Relaxed point defects in MgZn3O4 (Cm)

Each is one defect in a periodic cell, named by the atoms that it adds and removes. Nearby atoms may have rearranged, and its site needn't be the most stable one. Unless it was free, the lattice is the bulk crystal's, which may come from another functional.

Ga in place of one Zn atom (GaMg9O36Zn26, charge +1), loosely relaxed in r2SCAN:
72
Lattice="0 -9.7511 0 9.1151 0 4.9305 0.5538 -4.8755 9.8636" pbc="T T T"
Mg 0.008 -9.75 0.01
Mg 0.01 -6.498 0.007
Mg 0.011 -3.252 0.005
O 0.081 -8.13 1.084
O 0.089 -4.875 1.089
O 0.081 -1.62 1.083
Zn 1.815 -8.128 2.047
Zn 1.82 -4.879 2.047
Zn 1.815 -1.629 2.046
Zn 4.533 -9.751 2.46
O 4.647 -8.126 3.555
O 4.643 -4.872 3.562
O 4.647 -1.622 3.558
O 1.492 -8.119 4
O 1.498 -4.876 4.001
O 1.492 -1.633 3.999
Zn 0.489 -9.751 4.481
Zn 6.379 -8.106 4.492
Zn 0.494 -6.497 4.467
Zn 6.389 -4.877 4.487
Zn 0.494 -3.254 4.467
Zn 6.379 -1.653 4.493
Mg 3.231 -8.126 4.926
Mg 3.235 -4.873 4.93
Mg 3.23 -1.623 4.928
O 3.318 -9.749 6.009
O 3.313 -6.501 6.011
O 3.309 -3.246 6.016
O 6.036 -8.14 6.423
O 6.023 -4.882 6.43
O 6.036 -1.625 6.424
Zn 5.042 -9.76 6.983
Zn 5.05 -6.512 6.977
Zn 5.049 -3.254 6.977
Zn 1.902 -9.749 7.373
Zn 7.78 -8.124 7.385
Zn 1.926 -6.506 7.382
Zn 7.774 -4.876 7.368
Zn 1.919 -3.24 7.387
Zn 7.78 -1.625 7.385
O 1.963 -11.377 8.492
O 7.855 -9.75 8.5
O 1.963 -8.12 8.49
O 7.855 -6.494 8.507
O 1.944 -4.875 8.487
O 7.856 -3.256 8.506
O 4.719 -9.754 8.924
O 4.72 -6.494 8.926
O 4.724 -3.262 8.927
Zn 3.717 -11.38 9.422
Zn 3.716 -8.131 9.422
Zn 3.701 -4.876 9.41
Mg 6.448 -12.996 9.861
Mg 6.448 -9.75 9.866
Mg 6.444 -6.507 9.858
O 6.545 -11.382 10.95
O 6.545 -8.118 10.95
O 6.644 -4.877 11.009
O 3.353 -11.382 11.368
O 9.255 -9.749 11.366
O 3.352 -8.126 11.367
O 9.201 -6.405 11.401
O 3.366 -4.878 11.363
O 9.202 -3.337 11.4
Zn 8.263 -11.357 11.916
Zn 8.264 -8.14 11.913
Ga 8.286 -4.87 11.908
Zn 5.106 -11.364 12.3
Zn 5.104 -8.13 12.299
O 7.969 -4.879 13.736
O 7.954 -11.383 13.85
O 7.955 -8.123 13.847

Ga in place of one Zn atom (GaMg9O36Zn26, charge -1), loosely relaxed in r2SCAN:
72
Lattice="0 -9.7511 0 9.1151 0 4.9305 0.5538 -4.8755 9.8636" pbc="T T T"
O 0.087 -4.875 1.084
O 2.81 -6.507 1.524
Zn 1.755 -8.099 2.036
Zn 1.819 -4.879 2.042
Zn 1.767 -1.652 2.027
Ga 4.469 -0.002 2.417
O 4.747 -8.181 3.58
O 4.617 -4.875 3.552
O 4.749 -1.572 3.577
O 1.513 -8.115 3.99
O 1.49 -4.877 3.988
O 1.509 -1.64 3.983
Zn 0.512 -9.753 4.474
Zn 6.504 -8.153 4.54
Zn 0.48 -6.501 4.476
Zn 6.362 -4.881 4.481
Zn 0.478 -3.252 4.472
Zn 6.506 -1.601 4.535
Mg 3.261 -8.141 4.898
Mg 3.216 -4.875 4.924
Mg 3.257 -1.609 4.892
O 3.298 -9.752 5.997
O 9.085 -8.026 6.034
O 3.322 -6.517 5.971
O 3.321 -3.23 5.969
O 9.087 -1.722 6.034
O 6.022 -4.881 6.429
O 6 -11.377 6.451
O 5.991 -8.137 6.454
Zn 5.016 -9.762 6.983
Zn 5.03 -6.503 6.971
Zn 5.032 -3.257 6.967
Zn 1.885 -12.963 7.325
Zn 1.88 -6.528 7.322
Zn 7.739 -11.387 7.413
Zn 1.89 -9.747 7.368
Zn 7.732 -8.113 7.409
Zn 7.776 -4.878 7.371
O 1.936 -4.872 8.328
O 1.97 -11.37 8.496
O 7.854 -9.748 8.521
O 1.971 -8.124 8.494
O 7.826 -6.476 8.531
O 7.824 -3.273 8.528
O 4.7 -9.759 8.93
O 4.735 -6.496 8.924
O 4.73 -3.266 8.918
Zn 3.676 -4.882 9.333
Zn 3.713 -11.399 9.438
Zn 3.718 -8.116 9.431
Mg 6.429 -9.753 9.863
Mg 6.443 -6.481 9.908
Mg 6.437 -3.273 9.902
Mg 0.786 -4.874 9.986
O 6.517 -11.375 10.941
O 6.52 -8.131 10.943
O 2.645 -4.873 10.957
O 6.559 -4.876 11.067
O 9.236 -12.98 11.344
O 9.227 -6.521 11.346
O 9.257 -9.755 11.351
O 3.365 -8.129 11.382
Zn 8.254 -11.37 11.891
Zn 8.257 -8.142 11.896
Zn 8.348 -4.87 11.995
Zn 5.118 -11.405 12.325
Zn 5.118 -8.1 12.322
O 7.941 -11.354 13.827
O 7.94 -8.156 13.831
O 8.098 -4.876 13.935
Mg 9.655 -11.35 14.773
Mg 9.658 -8.15 14.775
